Relaxed crystal structures

LuNi4Al (Cmmm), relaxed in r2SCAN:
{"group": "Cmmm", "cell": {"a": 4.906, "b": 8.286, "c": 3.97}, "sites": [["Lu", "2a", 0, 0, 0], ["Ni", "4i", 0, 0.3313, 0], ["Ni", "4f", 0.25, 0.25, 0.5], ["Al", "2c", 0.5, 0, 0.5]]}

ScNi4Al (F-43m), relaxed in r2SCAN:
{"group": "F-43m", "cell": {"a": 6.705}, "sites": [["Sc", "4a", 0, 0, 0], ["Ni", "16e", 0.6241, 0.6241, 0.6241], ["Al", "4c", 0.25, 0.25, 0.25]]}

YbNi4B (P6/mmm), relaxed in r2SCAN:
{"group": "P6/mmm", "cell": {"a": 4.935, "c": 6.832}, "sites": [["Yb", "1a", 0, 0, 0], ["Yb", "1b", 0, 0, 0.5], ["Ni", "2c", "1/3", "2/3", 0], ["B", "2d", "1/3", "2/3", 0.5], ["Ni", "6i", 0.5, 0, 0.2922]]}

LuPt4Al (I4/mmm), relaxed in r2SCAN:
{"group": "I4/mmm", "cell": {"a": 4.071, "c": 23.012}, "sites": [["Lu", "4e", 0, 0, 0.0871], ["Pt", "4c", 0, 0.5, 0], ["Pt", "4e", 0, 0, 0.4122], ["Pt", "8g", 0, 0.5, 0.1806], ["Al", "4e", 0, 0, 0.2512]]}

ScPt4Al (P4/mmm), relaxed in r2SCAN:
{"group": "P4/mmm", "cell": {"a": 4.041, "c": 11.239}, "sites": [["Sc", "2g", 0, 0, 0.1705], ["Pt", "2f", 0, 0.5, 0], ["Pt", "2h", 0.5, 0.5, 0.1756], ["Pt", "4i", 0, 0.5, 0.3566], ["Al", "1b", 0, 0, 0.5], ["Al", "1d", 0.5, 0.5, 0.5]]}

ScPt4Al (I4/mmm), relaxed in r2SCAN:
{"group": "I4/mmm", "cell": {"a": 4.015, "c": 22.913}, "sites": [["Sc", "4e", 0, 0, 0.1658], ["Pt", "4d", 0, 0.5, 0.25], ["Pt", "4e", 0, 0, 0.3394], ["Pt", "8g", 0, 0.5, 0.0713], ["Al", "2a", 0, 0, 0], ["Al", "2b", 0, 0, 0.5]]}

ScNi4Al (P4/mmm), relaxed in r2SCAN:
{"group": "P4/mmm", "cell": {"a": 3.786, "c": 10.212}, "sites": [["Sc", "2g", 0, 0, 0.1707], ["Ni", "2f", 0, 0.5, 0], ["Ni", "2h", 0.5, 0.5, 0.1761], ["Ni", "4i", 0, 0.5, 0.3506], ["Al", "1b", 0, 0, 0.5], ["Al", "1d", 0.5, 0.5, 0.5]]}

ScPt4Ga (P4/mmm), relaxed in r2SCAN:
{"group": "P4/mmm", "cell": {"a": 4.048, "c": 11.289}, "sites": [["Sc", "2g", 0, 0, 0.1692], ["Pt", "2f", 0, 0.5, 0], ["Pt", "2h", 0.5, 0.5, 0.1745], ["Pt", "4i", 0, 0.5, 0.3527], ["Ga", "1b", 0, 0, 0.5], ["Ga", "1d", 0.5, 0.5, 0.5]]}
